Relaxed structures from a DFT study of these cases:
- interstitial H in Nb2N (P-31m)
- a neutral N vacancy in Nb2N (P-31m); the lowest of the inequivalent N sites
- H trapped at a vacancy of N in Nb2N (P-31m); the lowest of the inequivalent N sites
- a neutral Nb vacancy in Nb2N (P-31m)
- H trapped at a vacancy of Nb in Nb2N (P-31m)
- H migration by the interstitial mechanism in Nb2N (P-31m)

They can include metastable forms, forms that only their symmetry keeps from distorting, and reference structures, such as a clean host or a free molecule. Many lattices were held, and may come from another functional. Learned potentials proposed many of the starting structures, and made any amorphous part.

A perfect crystal (Nb2N), loosely relaxed in PBEsol with the lattice free:
{"group": "P-31m", "cell": {"a": 5.264, "c": 4.94}, "sites": [["N", "1a", 0, 0, 0], ["N", "2d", "1/3", "2/3", 0.5], ["Nb", "6k", 0, 0.3335, 0.249]]}

A perfect crystal (Nb2N), loosely relaxed in RPBE with the lattice free:
{"group": "P-31m", "cell": {"a": 5.337, "c": 5.006}, "sites": [["N", "1a", 0, 0, 0], ["N", "2d", "1/3", "2/3", 0.5], ["Nb", "6k", 0, 0.3334, 0.2487]]}

A perfect crystal (Nb2N), loosely relaxed in r2SCAN+rVV10 with the lattice free:
{"group": "P-31m", "cell": {"a": 5.293, "c": 4.966}, "sites": [["N", "1a", 0, 0, 0], ["N", "2d", "1/3", "2/3", 0.5], ["Nb", "6k", 0, 0.3337, 0.2481]]}

A perfect crystal (Nb2N), loosely relaxed in r2SCAN with the lattice free:
{"group": "P-31m", "cell": {"a": 5.338, "c": 5.004}, "sites": [["N", "1a", 0, 0, 0], ["N", "2d", "1/3", "2/3", 0.5], ["Nb", "6k", 0, 0.334, 0.2477]]}

A supercell (1 H, 36 N and 72 Nb atoms), relaxed in r2SCAN:
109
Lattice="-10.6757 0 -5.0044 -5.3379 9.2455 5.0044 5.3379 9.2455 -5.0044" pbc="T T T"
Nb -6.226 7.703 -8.774
Nb -3.555 9.246 -8.775
Nb -6.226 10.788 -8.774
N -5.336 6.164 -7.506
N -8.005 7.705 -7.506
N -2.667 7.704 -7.506
H -5.334 9.246 -7.507
N -8.005 10.786 -7.506
Nb -7.112 6.17 -6.235
Nb -4.445 7.702 -6.237
Nb -7.117 9.245 -6.237
Nb -1.785 9.245 -6.235
Nb -4.446 10.788 -6.237
Nb -7.112 12.32 -6.235
N -8.005 4.623 -5.004
N -2.667 4.624 -5.003
N -10.673 9.246 -5.003
N -5.336 9.246 -4.973
N 0.002 9.245 -5.004
N -8.005 13.868 -5.004
N -2.668 13.867 -5.003
Nb -6.23 1.543 -3.766
Nb -8.898 3.076 -3.772
Nb -3.56 3.077 -3.765
Nb -11.56 4.62 -3.766
Nb -6.222 4.62 -3.764
Nb -0.882 4.623 -3.765
Nb -8.899 6.165 -3.764
Nb -3.558 6.166 -3.761
Nb 1.781 6.168 -3.766
Nb -11.566 7.699 -3.765
Nb -6.231 7.696 -3.763
Nb -0.887 7.7 -3.765
Nb -8.892 9.245 -3.76
Nb -3.546 9.245 -3.763
Nb 1.789 9.245 -3.773
Nb -11.566 10.792 -3.765
Nb -6.231 10.796 -3.763
Nb -0.887 10.791 -3.764
Nb -8.9 12.325 -3.764
Nb -3.558 12.325 -3.761
Nb 1.781 12.322 -3.766
Nb -11.559 13.871 -3.766
Nb -6.222 13.871 -3.764
Nb -0.881 13.868 -3.765
Nb -8.898 15.415 -3.773
Nb -3.56 15.414 -3.765
Nb -6.23 16.947 -3.766
N -8.005 1.541 -2.502
N -2.669 1.541 -2.503
N -10.674 3.082 -2.501
N -5.34 3.08 -2.502
N 0.003 3.083 -2.503
N -10.674 6.16 -2.502
N -5.337 6.162 -2.5
N 0.006 6.166 -2.502
N -13.342 7.703 -2.503
N -8.006 7.703 -2.5
N -2.665 7.704 -2.5
N -13.342 10.788 -2.503
N -8.006 10.788 -2.5
N -2.665 10.787 -2.5
N -10.674 12.331 -2.501
N -5.337 12.329 -2.5
N 0.005 12.325 -2.502
N -5.339 15.411 -2.502
Nb -4.447 1.546 -1.239
Nb -7.115 3.077 -1.237
Nb -1.776 3.08 -1.243
Nb -9.789 4.62 -1.237
Nb -4.452 4.622 -1.238
Nb 0.888 4.626 -1.239
Nb -12.449 6.165 -1.239
Nb -7.113 6.168 -1.236
Nb -1.774 6.168 -1.238
Nb -9.782 7.699 -1.238
Nb -4.444 7.7 -1.237
Nb 0.896 7.702 -1.237
Nb -12.456 9.245 -1.243
Nb -7.121 9.246 -1.237
Nb -1.782 9.245 -1.236
Nb -9.782 10.792 -1.238
Nb -4.444 10.791 -1.237
Nb 0.896 10.789 -1.237
Nb -12.449 12.326 -1.239
Nb -7.113 12.323 -1.236
Nb -1.774 12.322 -1.238
Nb -9.789 13.87 -1.237
Nb -4.452 13.869 -1.238
Nb 0.888 13.865 -1.239
Nb -7.115 15.414 -1.237
Nb -1.776 15.411 -1.243
Nb -4.447 16.945 -1.239
N -2.667 4.621 -0.001
N -10.676 9.245 0
N -5.336 9.245 0.001
N -2.666 13.869 -0.001
Nb -3.559 6.167 1.237
Nb -6.228 7.7 1.238
Nb -8.89 9.245 1.237
Nb -3.551 9.245 1.238
Nb -6.228 10.791 1.238
Nb -3.559 12.324 1.237
N -5.335 6.162 2.501
N -8.007 7.705 2.501
Nb -4.441 7.696 3.764
Nb -7.126 9.245 3.764
Nb -4.441 10.795 3.764
N -5.336 9.246 4.973

A supercell (1 H, 36 N and 72 Nb atoms), relaxed in r2SCAN:
109
Lattice="-10.6757 0 -5.0044 -5.3379 9.2455 5.0044 5.3379 9.2455 -5.0044" pbc="T T T"
Nb -6.231 7.7 -8.771
Nb -3.552 9.244 -8.774
Nb -6.232 10.789 -8.777
N -5.336 6.165 -7.506
N -8.006 7.706 -7.505
N -2.669 7.705 -7.506
Nb -4.45 10.784 -6.255
Nb -7.119 12.33 -6.255
Nb -7.112 6.17 -6.242
Nb -4.445 7.701 -6.242
Nb -7.124 9.248 -6.242
Nb -1.785 9.245 -6.242
N -8.005 4.624 -5.007
N -2.671 4.624 -5.002
N -5.338 9.246 -5.004
N -0.001 9.246 -5.004
H -5.337 12.326 -5.004
N -8.007 13.868 -5.004
Nb -6.229 1.544 -3.765
Nb -8.896 3.077 -3.773
Nb -3.563 3.077 -3.764
Nb -11.561 4.626 -3.773
Nb -6.222 4.622 -3.766
Nb -0.884 4.624 -3.765
Nb -8.898 6.17 -3.769
Nb -3.564 6.17 -3.766
Nb 1.777 6.17 -3.764
Nb -11.568 7.701 -3.766
Nb -6.23 7.702 -3.767
Nb -0.892 7.7 -3.767
Nb -8.891 9.245 -3.766
Nb -3.552 9.248 -3.767
Nb 1.784 9.245 -3.765
Nb -11.568 10.79 -3.767
Nb -6.226 10.784 -3.754
Nb -0.892 10.791 -3.766
Nb -8.899 12.32 -3.767
Nb -3.556 12.331 -3.753
Nb 1.775 12.322 -3.769
Nb -11.558 13.87 -3.766
Nb -6.23 13.868 -3.754
Nb -0.885 13.867 -3.766
Nb -8.898 15.414 -3.767
Nb -3.564 15.414 -3.766
Nb -6.231 16.945 -3.766
N -8.007 1.54 -2.506
N -2.669 1.541 -2.502
N -10.676 3.082 -2.532
N -5.34 3.082 -2.5
N 0 3.082 -2.502
N -10.675 6.164 -2.506
N -5.34 6.165 -2.502
N 0 6.164 -2.502
N -13.344 7.703 -2.501
N -8.007 7.705 -2.502
N -2.67 7.706 -2.504
N -8.007 10.786 -2.498
N -2.668 10.787 -2.498
N 2.669 10.786 -2.506
N -10.674 12.327 -2.504
N -5.338 12.328 -2.471
N 0 12.327 -2.502
N -5.338 15.409 -2.498
Nb -4.446 1.545 -1.237
Nb -7.115 3.075 -1.237
Nb -1.777 3.076 -1.239
Nb -9.783 4.623 -1.25
Nb -4.456 4.624 -1.238
Nb 0.884 4.624 -1.239
Nb -12.45 6.169 -1.238
Nb -7.116 6.168 -1.238
Nb -1.777 6.17 -1.24
Nb -9.783 7.7 -1.238
Nb -4.445 7.7 -1.238
Nb 0.892 7.7 -1.238
Nb -12.46 9.246 -1.237
Nb -7.124 9.244 -1.235
Nb -1.784 9.245 -1.239
Nb -9.784 10.79 -1.239
Nb -4.444 10.789 -1.232
Nb 0.892 10.792 -1.238
Nb -12.451 12.323 -1.24
Nb -7.118 12.322 -1.232
Nb -1.775 12.322 -1.235
Nb -9.792 13.867 -1.238
Nb -4.453 13.871 -1.232
Nb 0.885 13.867 -1.238
Nb -7.115 15.416 -1.235
Nb -1.777 15.415 -1.237
Nb -4.446 16.947 -1.238
N -8.006 4.623 0
N -2.671 4.624 -0.003
N -10.676 9.244 0
N -5.337 9.243 0.002
N 0.001 9.246 0
N -2.667 13.87 0.002
Nb -3.561 6.169 1.238
Nb -6.23 7.698 1.238
Nb -8.891 9.245 1.238
Nb -3.552 9.244 1.24
Nb -6.231 10.791 1.239
Nb -3.561 12.322 1.239
N -5.338 6.162 2.502
N -8.008 7.703 2.501
N -2.669 10.786 2.502
Nb -4.446 7.698 3.766
Nb -7.124 9.244 3.765
Nb -4.445 10.791 3.765
N -5.338 9.243 5.002

A supercell (35 N and 72 Nb atoms), relaxed in r2SCAN:
107
Lattice="-10.6757 0 -5.0044 -5.3379 9.2455 5.0044 5.3379 9.2455 -5.0044" pbc="T T T"
Nb -6.222 7.709 -8.764
Nb -3.545 9.243 -8.76
Nb -6.219 10.798 -8.772
N -5.338 6.169 -7.505
N -8.001 7.708 -7.506
N -8.002 10.784 -7.508
N -5.345 12.33 -7.506
Nb -1.794 9.243 -6.255
Nb -4.441 10.799 -6.254
Nb -7.108 6.17 -6.24
Nb -4.433 7.705 -6.241
Nb -7.11 9.248 -6.248
Nb -7.118 12.326 -6.244
N -8.001 4.614 -5.006
N -10.674 9.243 -5.004
N -5.328 9.243 -5.002
N -0.005 9.254 -5.002
N -8.012 13.865 -5.004
N -2.676 13.859 -5.002
Nb -6.236 1.553 -3.753
Nb -8.905 3.069 -3.755
Nb -3.559 3.081 -3.764
Nb -11.566 4.622 -3.764
Nb -6.222 4.608 -3.767
Nb -0.884 4.624 -3.764
Nb -8.896 6.154 -3.76
Nb -3.556 6.166 -3.764
Nb 1.775 6.171 -3.765
Nb -11.563 7.698 -3.76
Nb -6.23 7.692 -3.768
Nb -0.895 7.709 -3.774
Nb -8.888 9.243 -3.766
Nb -3.552 9.244 -3.759
Nb 1.79 9.25 -3.768
Nb -11.566 10.791 -3.771
Nb -6.222 10.787 -3.774
Nb -0.893 10.792 -3.759
Nb -8.899 12.321 -3.765
Nb -3.563 12.321 -3.759
Nb 1.775 12.329 -3.763
Nb -11.563 13.873 -3.76
Nb -6.227 13.863 -3.764
Nb -0.892 13.861 -3.773
Nb -8.898 15.408 -3.764
Nb -3.569 15.416 -3.768
Nb -6.244 16.95 -3.768
N -2.675 1.538 -2.501
N -5.332 3.085 -2.502
N 0.001 3.082 -2.501
N -10.672 6.159 -2.501
N -5.343 6.159 -2.503
N 0.003 6.165 -2.502
N -8.008 7.696 -2.502
N -2.668 7.706 -2.503
N -8.008 10.782 -2.502
N -2.669 10.786 -2.492
N -10.677 12.324 -2.501
N -5.338 12.324 -2.503
N -0.003 12.327 -2.503
N -5.34 15.414 -2.503
N -8.008 16.941 -2.503
Nb -4.458 1.553 -1.237
Nb -7.109 3.069 -1.248
Nb -1.776 3.083 -1.24
Nb -9.793 4.608 -1.236
Nb -4.449 4.622 -1.24
Nb 0.891 4.616 -1.23
Nb -12.459 6.166 -1.24
Nb -7.119 6.155 -1.244
Nb -1.776 6.168 -1.239
Nb -9.785 7.692 -1.236
Nb -4.452 7.699 -1.245
Nb 0.895 7.697 -1.238
Nb -12.463 9.244 -1.245
Nb -7.127 9.243 -1.238
Nb -1.785 9.242 -1.233
Nb -9.793 10.788 -1.23
Nb -4.449 10.791 -1.233
Nb 0.895 10.786 -1.244
Nb -12.452 12.321 -1.245
Nb -7.116 12.321 -1.24
Nb -1.775 12.323 -1.233
Nb -9.787 13.863 -1.24
Nb -4.452 13.873 -1.245
Nb 0.883 13.869 -1.239
Nb -7.118 15.408 -1.24
Nb -1.777 15.417 -1.238
Nb -4.456 16.954 -1.244
N 0.003 0.009 -0.002
N -2.669 4.627 0
N -10.687 9.244 -0.002
N -5.341 9.243 0
N -8.003 13.865 0
N -2.67 13.871 0
Nb -3.564 6.167 1.24
Nb -6.234 7.697 1.239
Nb -8.905 9.248 1.244
Nb -3.554 9.242 1.233
Nb -6.234 10.786 1.245
Nb -3.564 12.324 1.234
N -5.342 6.165 2.502
N -8.015 7.708 2.502
N -2.671 7.706 2.503
N -2.67 10.786 2.493
Nb -4.444 7.708 3.774
Nb -7.129 9.25 3.768
Nb -4.446 10.792 3.759

A supercell (1 H, 35 N and 72 Nb atoms), relaxed in r2SCAN:
108
Lattice="-10.6757 0 -5.0044 -5.3379 9.2455 5.0044 5.3379 9.2455 -5.0044" pbc="T T T"
Nb -6.22 7.707 -8.763
Nb -3.543 9.238 -8.761
Nb -6.221 10.795 -8.771
N -5.337 6.167 -7.506
N -7.999 7.708 -7.506
N -8.003 10.784 -7.506
N -5.349 12.332 -7.506
Nb -1.796 9.239 -6.251
Nb -4.446 10.803 -6.251
Nb -7.107 6.171 -6.239
Nb -4.437 7.705 -6.241
Nb -7.11 9.25 -6.249
Nb -7.12 12.33 -6.244
N -8 4.615 -5.007
N -10.674 9.243 -5.004
N -5.329 9.241 -5.001
N -0.002 9.255 -5
N -8.013 13.864 -5.004
N -2.677 13.861 -5.001
Nb -6.231 1.557 -3.756
Nb -8.911 3.069 -3.756
Nb -3.556 3.084 -3.764
Nb -11.57 4.622 -3.763
Nb -6.223 4.611 -3.767
Nb -0.882 4.624 -3.765
Nb -8.898 6.153 -3.758
Nb -3.555 6.166 -3.763
Nb 1.778 6.171 -3.764
Nb -11.565 7.698 -3.76
Nb -6.23 7.69 -3.768
Nb -0.894 7.707 -3.774
Nb -8.889 9.241 -3.764
Nb -3.552 9.243 -3.76
Nb 1.791 9.249 -3.768
Nb -11.566 10.789 -3.768
Nb -6.223 10.787 -3.774
Nb -0.893 10.792 -3.76
Nb -8.899 12.319 -3.765
Nb -3.563 12.32 -3.76
Nb 1.774 12.328 -3.764
Nb -11.561 13.871 -3.76
Nb -6.227 13.862 -3.764
Nb -0.891 13.862 -3.774
Nb -8.896 15.404 -3.764
Nb -3.569 15.416 -3.768
Nb -6.24 16.95 -3.767
H -8.006 1.54 -2.502
N -2.674 1.539 -2.501
N -5.328 3.087 -2.501
N 0.002 3.082 -2.501
N -10.673 6.16 -2.501
N -5.341 6.159 -2.502
N 0.003 6.165 -2.501
N -8.008 7.694 -2.501
N -2.667 7.705 -2.502
N -8.007 10.781 -2.502
N -2.669 10.785 -2.494
N -10.676 12.323 -2.501
N -5.338 12.323 -2.502
N -0.003 12.328 -2.502
N -5.34 15.412 -2.502
N -8.008 16.937 -2.502
Nb -4.456 1.55 -1.236
Nb -7.104 3.07 -1.247
Nb -1.775 3.083 -1.24
Nb -9.792 4.611 -1.236
Nb -4.445 4.622 -1.24
Nb 0.89 4.617 -1.229
Nb -12.46 6.166 -1.239
Nb -7.117 6.154 -1.244
Nb -1.774 6.169 -1.238
Nb -9.785 7.691 -1.235
Nb -4.45 7.698 -1.243
Nb 0.896 7.699 -1.239
Nb -12.463 9.244 -1.243
Nb -7.126 9.241 -1.239
Nb -1.784 9.243 -1.234
Nb -9.791 10.787 -1.229
Nb -4.449 10.79 -1.235
Nb 0.895 10.788 -1.243
Nb -12.451 12.321 -1.244
Nb -7.116 12.319 -1.239
Nb -1.777 12.324 -1.235
Nb -9.788 13.862 -1.239
Nb -4.453 13.871 -1.243
Nb 0.881 13.869 -1.238
Nb -7.119 15.404 -1.24
Nb -1.779 15.417 -1.239
Nb -4.458 16.953 -1.245
N 0.001 0.009 -0.003
N -2.669 4.628 0.001
N -10.686 9.242 -0.003
N -5.341 9.243 0.001
N -8.002 13.864 0.001
N -2.669 13.87 0
Nb -3.565 6.168 1.24
Nb -6.235 7.699 1.24
Nb -8.905 9.25 1.246
Nb -3.555 9.243 1.236
Nb -6.234 10.787 1.245
Nb -3.563 12.324 1.236
N -5.343 6.165 2.503
N -8.016 7.709 2.503
N -2.672 7.705 2.504
N -2.67 10.785 2.495
Nb -4.445 7.707 3.775
Nb -7.13 9.249 3.769
Nb -4.446 10.792 3.761

A supercell (1 H, 35 N and 72 Nb atoms), relaxed in r2SCAN:
108
Lattice="-10.6757 0 -5.0044 -5.3379 9.2455 5.0044 5.3379 9.2455 -5.0044" pbc="T T T"
Nb -6.219 7.71 -8.763
Nb -3.54 9.244 -8.762
Nb -6.219 10.798 -8.773
N -5.337 6.17 -7.504
N -8 7.709 -7.506
N -8.003 10.785 -7.507
N -5.347 12.33 -7.507
Nb -1.779 9.247 -6.266
Nb -4.447 10.786 -6.266
Nb -7.109 6.172 -6.24
Nb -4.43 7.702 -6.241
Nb -7.112 9.25 -6.247
Nb -7.12 12.328 -6.244
H -2.669 10.786 -5.201
N -8.002 4.615 -5.007
N -10.673 9.243 -5.003
N -5.33 9.242 -5.003
N 0 9.254 -5.003
N -8.011 13.866 -5.003
N -2.676 13.864 -5.003
Nb -6.237 1.558 -3.757
Nb -8.908 3.066 -3.757
Nb -3.559 3.082 -3.764
Nb -11.565 4.622 -3.764
Nb -6.222 4.61 -3.768
Nb -0.884 4.623 -3.764
Nb -8.896 6.154 -3.759
Nb -3.555 6.165 -3.763
Nb 1.777 6.173 -3.765
Nb -11.562 7.699 -3.759
Nb -6.23 7.692 -3.769
Nb -0.898 7.707 -3.774
Nb -8.888 9.243 -3.765
Nb -3.563 9.241 -3.752
Nb 1.791 9.25 -3.769
Nb -11.566 10.792 -3.769
Nb -6.222 10.792 -3.774
Nb -0.884 10.786 -3.752
Nb -8.9 12.322 -3.764
Nb -3.561 12.333 -3.752
Nb 1.777 12.329 -3.764
Nb -11.562 13.874 -3.758
Nb -6.229 13.865 -3.764
Nb -0.888 13.861 -3.774
Nb -8.897 15.41 -3.764
Nb -3.569 15.417 -3.769
Nb -6.243 16.951 -3.769
N -2.675 1.539 -2.5
N -5.332 3.088 -2.503
N 0.002 3.082 -2.501
N -10.672 6.16 -2.5
N -5.341 6.161 -2.503
N 0.002 6.167 -2.503
N -8.007 7.696 -2.502
N -2.667 7.706 -2.499
N -8.005 10.783 -2.503
N -2.669 10.787 -2.485
N -10.677 12.325 -2.501
N -5.338 12.325 -2.5
N -0.002 12.329 -2.5
N -5.339 15.414 -2.503
N -8.005 16.941 -2.502
Nb -7.118 3.081 -1.262
Nb -4.456 1.559 -1.236
Nb -1.774 3.084 -1.24
Nb -9.797 4.607 -1.237
Nb -4.447 4.625 -1.24
Nb 0.89 4.617 -1.23
Nb -12.46 6.167 -1.24
Nb -7.116 6.158 -1.243
Nb -1.776 6.167 -1.239
Nb -9.784 7.693 -1.236
Nb -4.45 7.699 -1.242
Nb 0.895 7.698 -1.238
Nb -12.463 9.245 -1.245
Nb -7.126 9.245 -1.238
Nb -1.784 9.242 -1.232
Nb -9.791 10.789 -1.23
Nb -4.449 10.792 -1.232
Nb 0.896 10.788 -1.242
Nb -12.451 12.322 -1.245
Nb -7.116 12.323 -1.239
Nb -1.774 12.325 -1.232
Nb -9.787 13.863 -1.239
Nb -4.453 13.873 -1.242
Nb 0.884 13.87 -1.239
Nb -7.116 15.407 -1.24
Nb -1.776 15.417 -1.239
Nb -4.455 16.953 -1.243
N 0.003 0.009 -0.003
N -2.669 4.628 0.002
N -10.686 9.245 -0.003
N -5.342 9.244 0.001
N -8.003 13.866 0.002
N -2.669 13.872 0.001
Nb -3.562 6.169 1.24
Nb -6.235 7.699 1.239
Nb -8.906 9.25 1.246
Nb -3.554 9.243 1.235
Nb -6.235 10.786 1.246
Nb -3.563 12.325 1.235
N -5.342 6.164 2.501
N -8.015 7.709 2.502
N -2.671 7.707 2.504
N -2.669 10.786 2.494
Nb -4.445 7.708 3.774
Nb -7.13 9.249 3.769
Nb -4.446 10.793 3.759

A supercell (36 N and 71 Nb atoms), relaxed in r2SCAN:
107
Lattice="-10.6757 0 -5.0044 -5.3379 9.2455 5.0044 5.3379 9.2455 -5.0044" pbc="T T T"
Nb -6.238 7.7 -8.771
Nb -3.565 9.21 -8.786
Nb -6.226 10.796 -8.77
N -5.342 6.163 -7.506
N -2.673 7.698 -7.5
N -8.002 10.788 -7.507
N -2.704 10.776 -7.522
Nb -7.114 9.243 -6.25
Nb -1.832 9.293 -6.269
Nb -7.117 6.164 -6.24
Nb -4.457 7.696 -6.238
Nb -4.425 10.796 -6.247
Nb -7.105 12.317 -6.239
N -7.999 4.608 -5.004
N -10.674 9.241 -5
N -5.346 9.242 -5
N -0.031 9.297 -5.028
N -8.008 13.868 -5.008
Nb -8.878 3.024 -3.773
Nb -3.525 3.068 -3.783
Nb -11.549 4.621 -3.756
Nb -6.187 4.576 -3.774
Nb -0.882 4.628 -3.767
Nb -8.886 6.142 -3.754
Nb -3.569 6.167 -3.766
Nb 1.771 6.177 -3.775
Nb -11.569 7.694 -3.762
Nb -6.236 7.688 -3.756
Nb -0.902 7.707 -3.778
Nb -8.887 9.242 -3.762
Nb -3.558 9.245 -3.767
Nb 1.781 9.256 -3.778
Nb -11.569 10.79 -3.771
Nb -6.232 10.784 -3.766
Nb -8.899 12.326 -3.767
Nb -3.525 12.316 -3.835
Nb 1.777 12.326 -3.767
Nb -0.9 13.832 -3.836
Nb -11.567 13.873 -3.765
Nb -6.213 13.866 -3.768
Nb -8.903 15.409 -3.765
Nb -3.578 15.441 -3.75
Nb -6.238 16.956 -3.765
Nb -6.239 1.559 -3.682
Nb -0.868 10.747 -3.669
N -2.662 1.539 -2.496
N -10.657 3.088 -2.496
N -5.309 3.106 -2.52
N 0.001 3.084 -2.501
N -5.354 6.149 -2.496
N -10.671 6.161 -2.497
N 0.002 6.168 -2.505
N -13.344 7.712 -2.497
N -8.009 7.698 -2.497
N -2.674 7.7 -2.503
N 2.663 7.704 -2.505
N -8.016 10.789 -2.497
N -2.678 10.784 -2.496
N -10.675 12.329 -2.509
N -5.308 12.329 -2.529
N 0.004 12.333 -2.496
N -5.345 15.422 -2.494
N -0.018 15.383 -2.529
N -2.678 16.961 -2.494
Nb -4.464 1.609 -1.265
Nb -12.453 12.321 -1.254
Nb -7.106 12.327 -1.254
Nb -4.449 13.867 -1.252
Nb -1.78 15.408 -1.252
Nb -1.768 3.084 -1.233
Nb -9.76 4.616 -1.225
Nb -4.47 4.606 -1.243
Nb 0.888 4.621 -1.235
Nb -7.126 6.135 -1.226
Nb -12.45 6.168 -1.237
Nb -1.781 6.159 -1.246
Nb -9.786 7.702 -1.233
Nb -4.448 7.687 -1.235
Nb 0.894 7.695 -1.24
Nb -7.126 9.242 -1.237
Nb -1.778 9.231 -1.239
Nb -12.471 9.255 -1.219
Nb -9.788 10.804 -1.219
Nb -4.442 10.787 -1.25
Nb 0.9 10.777 -1.239
Nb -1.775 12.318 -1.23
Nb -9.785 13.87 -1.24
Nb 0.884 13.862 -1.249
Nb -7.108 15.422 -1.236
Nb -4.468 16.983 -1.236
N -8.023 4.647 0.012
N -2.663 4.627 0.004
N -5.338 9.245 -0.004
N -10.689 9.266 0.011
N -7.997 13.87 -0.008
N -2.672 13.871 -0.004
N -0.008 18.483 -0.008
Nb -3.556 6.165 1.239
Nb -6.235 7.69 1.236
Nb -3.558 9.246 1.238
Nb -8.898 9.256 1.239
Nb -6.226 10.79 1.24
Nb -3.563 12.33 1.24
N -2.673 10.785 2.496
Nb -4.455 7.694 3.751
Nb -7.135 9.243 3.768
Nb -4.452 10.785 3.764

A supercell (1 H, 36 N and 71 Nb atoms), relaxed in r2SCAN:
108
Lattice="-10.6757 0 -5.0044 -5.3379 9.2455 5.0044 5.3379 9.2455 -5.0044" pbc="T T T"
Nb -6.236 7.696 -8.772
Nb -3.566 9.206 -8.788
Nb -6.231 10.793 -8.768
N -5.341 6.163 -7.505
N -2.671 7.699 -7.494
N -2.719 10.763 -7.538
Nb -7.117 9.244 -6.251
Nb -1.808 9.336 -6.252
Nb -4.442 10.792 -6.262
Nb -7.115 6.164 -6.239
Nb -4.451 7.705 -6.243
Nb -7.109 12.319 -6.244
H -1.131 11.2 -5.605
N -8 4.609 -5.005
N -10.674 9.241 -5
N -5.347 9.243 -5.003
N 0.018 9.213 -4.997
N -8.01 13.868 -5.008
Nb -8.88 3.027 -3.774
Nb -3.522 3.068 -3.784
Nb -11.55 4.622 -3.759
Nb -6.189 4.58 -3.774
Nb -0.879 4.625 -3.767
Nb -8.887 6.145 -3.754
Nb -3.564 6.168 -3.764
Nb 1.775 6.169 -3.775
Nb -11.568 7.695 -3.761
Nb -6.236 7.69 -3.759
Nb -0.894 7.705 -3.765
Nb -8.888 9.242 -3.761
Nb 1.78 9.248 -3.765
Nb -3.562 9.252 -3.771
Nb -11.567 10.787 -3.767
Nb -6.233 10.784 -3.767
Nb -8.9 12.326 -3.768
Nb -3.537 12.32 -3.828
Nb 1.773 12.332 -3.772
Nb -0.897 13.845 -3.829
Nb -11.562 13.869 -3.768
Nb -6.214 13.869 -3.771
Nb -8.899 15.41 -3.761
Nb -3.577 15.44 -3.757
Nb -6.237 16.959 -3.758
Nb -6.24 1.561 -3.699
Nb -0.887 10.78 -3.735
N -2.665 1.538 -2.489
N -10.663 3.093 -2.501
N -5.294 3.113 -2.534
N 0 3.084 -2.5
N -10.671 6.161 -2.496
N -5.356 6.157 -2.501
N 0.007 6.164 -2.504
N -13.344 7.713 -2.497
N -8.008 7.699 -2.497
N -2.672 7.705 -2.505
N 2.664 7.698 -2.504
N -8.016 10.789 -2.498
N -2.669 10.781 -2.504
N 2.668 10.788 -2.505
N -10.673 12.329 -2.506
N -5.313 12.329 -2.531
N 0.003 12.324 -2.504
N -5.344 15.415 -2.496
N -2.672 16.958 -2.496
Nb -4.458 4.619 -1.258
Nb -4.447 10.788 -1.252
Nb -12.454 12.324 -1.255
Nb -7.107 12.329 -1.255
Nb -4.447 13.861 -1.254
Nb 0.886 13.867 -1.252
Nb -1.775 15.403 -1.253
Nb -4.514 1.61 -1.248
Nb -1.78 3.084 -1.238
Nb -9.759 4.615 -1.227
Nb 0.886 4.62 -1.234
Nb -7.126 6.135 -1.228
Nb -12.449 6.168 -1.238
Nb -1.78 6.162 -1.246
Nb -9.784 7.7 -1.231
Nb -4.448 7.692 -1.239
Nb 0.895 7.694 -1.234
Nb -7.125 9.242 -1.238
Nb -1.785 9.234 -1.234
Nb -12.471 9.253 -1.219
Nb -9.786 10.803 -1.219
Nb 0.9 10.784 -1.234
Nb -1.771 12.311 -1.24
Nb -9.783 13.872 -1.24
Nb -7.108 15.434 -1.231
Nb -4.453 16.956 -1.236
N -8.016 4.638 0.005
N -2.664 4.629 0.001
N -5.338 9.247 -0.004
N -10.687 9.263 0.01
N -7.995 13.872 -0.009
N -2.667 13.863 -0.007
N -0.011 18.482 -0.009
Nb -3.555 6.166 1.238
Nb -6.236 7.693 1.234
Nb -3.557 9.247 1.236
Nb -8.901 9.257 1.247
Nb -6.229 10.788 1.243
Nb -3.563 12.323 1.236
N -5.354 6.141 2.473
N -2.674 10.784 2.499
Nb -4.457 7.696 3.749
Nb -7.145 9.249 3.774
Nb -4.455 10.785 3.765
